Relaxed structures: Cd(0001) on BeAl2O4(100) (olivine structure)

The metal film is strained to fit the substrate, and the learned potential PET-MAD placed it. DFT then relaxed the substrate's upper half and the film's two nearest planes, with the rest of the film rigid.

The strained film alone (24 Cd atoms), relaxed in r2SCAN+rVV10:
24
Lattice="-5.464 0 0 0 -8.831 0 0 0 29.8431" pbc="T T F"
Cd -3.128 -8.476 15.947
Cd -0.337 -7.001 15.973
Cd -3.09 -5.516 15.978
Cd -0.388 -4.041 15.984
Cd -3.122 -2.569 15.972
Cd -0.369 -1.11 15.996
Cd -1.023 -8.441 18.698
Cd -3.759 -6.968 18.688
Cd -1.039 -5.502 18.674
Cd -3.764 -4.02 18.738
Cd -1.046 -2.552 18.705
Cd -3.768 -1.084 18.705
Cd -3.126 -8.445 21.418
Cd -0.394 -6.974 21.418
Cd -3.126 -5.502 21.418
Cd -0.394 -4.03 21.418
Cd -3.126 -2.558 21.418
Cd -0.394 -1.086 21.418
Cd -1.304 -8.445 24.204
Cd -4.036 -6.974 24.204
Cd -1.304 -5.502 24.204
Cd -4.036 -4.03 24.204
Cd -1.304 -2.558 24.204
Cd -4.036 -1.086 24.204

The substrate's slab alone (16 Al, 8 Be and 32 O atoms), relaxed in r2SCAN+rVV10:
56
Lattice="-5.464 0 0 0 -8.831 0 0 0 29.8431" pbc="T T F"
O -2.651 -5.5 5.5
O -0.084 -5.501 5.5
Al -4.099 -4.686 5.519
O -2.651 -1.085 5.5
O -0.084 -1.085 5.5
Al -4.099 -0.271 5.519
Be -1.367 -4.747 6.069
Be -1.367 -0.331 6.069
O -1.367 -7.661 6.333
O -1.367 -3.246 6.333
O -4.099 -7.681 6.449
O -4.099 -3.266 6.449
Al -2.664 -6.652 7.04
Al -0.07 -6.652 7.04
Al -2.664 -2.237 7.04
Al -0.07 -2.237 7.04
O -1.367 -5.509 7.7
O -1.367 -1.093 7.7
O -4.099 -5.653 7.851
O -4.099 -1.238 7.851
Be -4.099 -8.529 8.078
Be -4.099 -4.114 8.078
O -5.369 -7.742 8.639
O -2.829 -7.742 8.639
O -5.369 -3.327 8.639
O -2.829 -3.327 8.639
Al -1.366 -8.807 9.202
Al -1.366 -4.392 9.202
Al -4.099 -6.605 9.655
Al -4.099 -2.189 9.655
O -2.637 -5.536 10.2
O -0.097 -5.537 10.2
O -2.637 -1.121 10.2
O -0.097 -1.121 10.2
Be -1.367 -6.324 10.757
Be -1.367 -1.909 10.757
O -1.367 -7.863 10.988
O -1.367 -3.447 10.988
O -4.099 -7.722 11.142
O -4.099 -3.306 11.142
Al -5.397 -4.448 11.8
Al -2.801 -4.448 11.8
Al -5.397 -0.033 11.8
Al -2.801 -0.033 11.8
O -1.367 -5.476 12.392
O -1.367 -1.06 12.392
O -4.099 -5.458 12.506
O -4.099 -1.042 12.506
Be -4.099 -6.958 12.776
Be -4.099 -2.543 12.776
O -5.383 -7.712 13.341
O -2.815 -7.712 13.341
Al -1.367 -6.898 13.319
O -5.383 -3.296 13.341
O -2.815 -3.296 13.341
Al -1.367 -2.482 13.319

The strained film alone (24 Cd atoms), relaxed in r2SCAN+rVV10:
24
Lattice="-5.464 0 0 0 -8.831 0 0 0 29.8431" pbc="T T F"
Cd -2.623 -8.146 15.732
Cd -5.355 -6.675 15.732
Cd -2.623 -5.203 15.732
Cd -5.355 -3.731 15.732
Cd -2.623 -2.259 15.732
Cd -5.355 -0.787 15.732
Cd -0.548 -8.148 18.444
Cd -3.28 -6.676 18.444
Cd -0.548 -5.204 18.444
Cd -3.28 -3.732 18.444
Cd -0.548 -2.26 18.444
Cd -3.28 -0.789 18.444
Cd -2.548 -8.148 21.153
Cd -5.28 -6.676 21.153
Cd -2.548 -5.205 21.153
Cd -5.28 -3.733 21.153
Cd -2.548 -2.261 21.153
Cd -5.28 -0.789 21.153
Cd -0.727 -8.148 23.939
Cd -3.459 -6.676 23.939
Cd -0.727 -5.205 23.939
Cd -3.459 -3.733 23.939
Cd -0.727 -2.261 23.939
Cd -3.459 -0.789 23.939
